Relaxed crystal structures

Sc4Zn3Ga (Im-3m), relaxed in r2SCAN:
{"group": "Im-3m", "cell": {"a": 6.663}, "sites": [["Sc", "8c", 0.25, 0.25, 0.25], ["Zn", "6b", 0, 0.5, 0.5], ["Ga", "2a", 0, 0, 0]]}
